Relaxed point defects in PaVO5 (Pbcm)

Each is one defect in a periodic cell, named by the atoms that it adds and removes. Nearby atoms may have rearranged, and its site needn't be the most stable one. Unless it was free, the lattice is the bulk crystal's, which may come from another functional.

One O vacancy (O79Pa16V16, net moment 2 μB), relaxed in r2SCAN:
111
Lattice="-8.3738 0 7.2748 8.3738 0 7.2748 0 12.3645 14.5496" pbc="T T T"
Pa -0.054 0.356 1.819
O 0.078 1.291 3.911
O 0.215 3.488 5.456
O -4.117 1.321 6.978
O 0.148 1.318 6.979
O 4.202 1.295 6.98
V -3.598 3.091 7.275
O -2.015 3.091 7.275
V 0.592 3.091 7.275
O 2.223 3.091 7.275
O 0.148 4.865 7.57
O 2.045 0.324 9.126
Pa 4.132 0.343 9.125
O 6.232 0.337 9.087
O -6.338 0.392 9.056
Pa -4.244 0.382 9.092
O -2.139 0.362 9.071
Pa -0.054 0.369 9.093
O -4.056 2.695 9.067
O 0.215 2.694 9.094
Pa 0.068 6.551 9.098
O 4.245 2.649 9.16
O -4.092 4.914 10.579
O 0.078 4.892 10.639
O 4.263 4.885 10.632
O -6.339 3.1 10.784
V -7.916 3.099 10.888
V -3.689 3.107 10.904
O -2.103 3.097 10.9
V 0.458 3.083 10.937
V 4.685 3.075 10.921
O 6.27 3.086 10.925
O 2.035 3.082 11.041
O -4.111 1.297 11.193
O 0.032 1.285 11.205
O 4.282 1.268 11.245
O -0.077 7.473 11.206
O -4.129 3.534 12.664
Pa -4.242 5.839 12.699
O -2.142 5.845 12.737
Pa -0.054 5.827 12.731
Pa 4.13 5.8 12.732
O -6.329 5.859 12.699
O -0.132 9.679 12.728
O -0.029 3.485 12.777
O 4.317 3.487 12.757
O 2.036 5.79 12.768
O 6.235 5.82 12.754
O -0.036 1.333 14.241
O -4.261 7.475 14.259
O -0.067 7.469 14.264
O 4.098 7.465 14.25
V -4.114 3.091 14.55
O -2.147 3.091 14.55
V -0.504 3.091 14.55
O -2.078 9.273 14.55
V -0.497 9.273 14.55
O 2.089 9.273 14.55
V 3.671 9.273 14.55
O -4.172 4.887 14.844
O 4.256 4.861 14.846
O -0.067 11.078 14.836
O -0.036 4.849 14.858
O -0.029 2.697 16.322
O 6.353 6.513 16.346
O -6.218 6.534 16.39
O -2.042 6.535 16.37
O 2.14 6.506 16.355
Pa -4.124 6.568 16.383
Pa 0.061 6.56 16.376
Pa 4.254 6.556 16.352
O -4.325 8.868 16.378
O -0.132 8.868 16.371
O 4.055 8.869 16.358
O 0.032 4.897 17.894
O -4.261 11.067 17.911
O -0.077 11.074 17.893
O 4.099 11.077 17.879
O -6.281 9.276 18.198
V -4.7 9.268 18.198
O -2.089 9.273 18.195
V -0.507 9.273 18.193
O 2.093 9.271 18.176
V 3.674 9.279 18.176
O 6.285 9.274 18.179
V 7.867 9.274 18.181
O -4.274 7.469 18.495
O -0.083 7.473 18.486
O 4.113 7.479 18.463
Pa -0.054 5.814 20.007
O -4.319 9.678 20.016
O -0.123 9.682 20.007
O 4.049 9.679 19.996
O -6.234 12.041 20.019
Pa -4.12 11.991 20.022
O -2.021 12.033 20.028
Pa 0.068 11.996 20.001
O 2.156 12.013 19.984
Pa 4.25 11.979 19.991
O 6.331 12.011 20.004
O -0.075 7.465 21.533
O -2.078 9.273 21.824
V -0.497 9.273 21.824
O 2.097 9.273 21.824
V 3.679 9.273 21.824
O -4.276 11.082 22.124
O -0.075 11.082 22.116
O 4.112 11.072 22.115
O -0.123 8.865 23.642
O -0.083 11.074 25.163
Pa 0.061 11.987 27.272
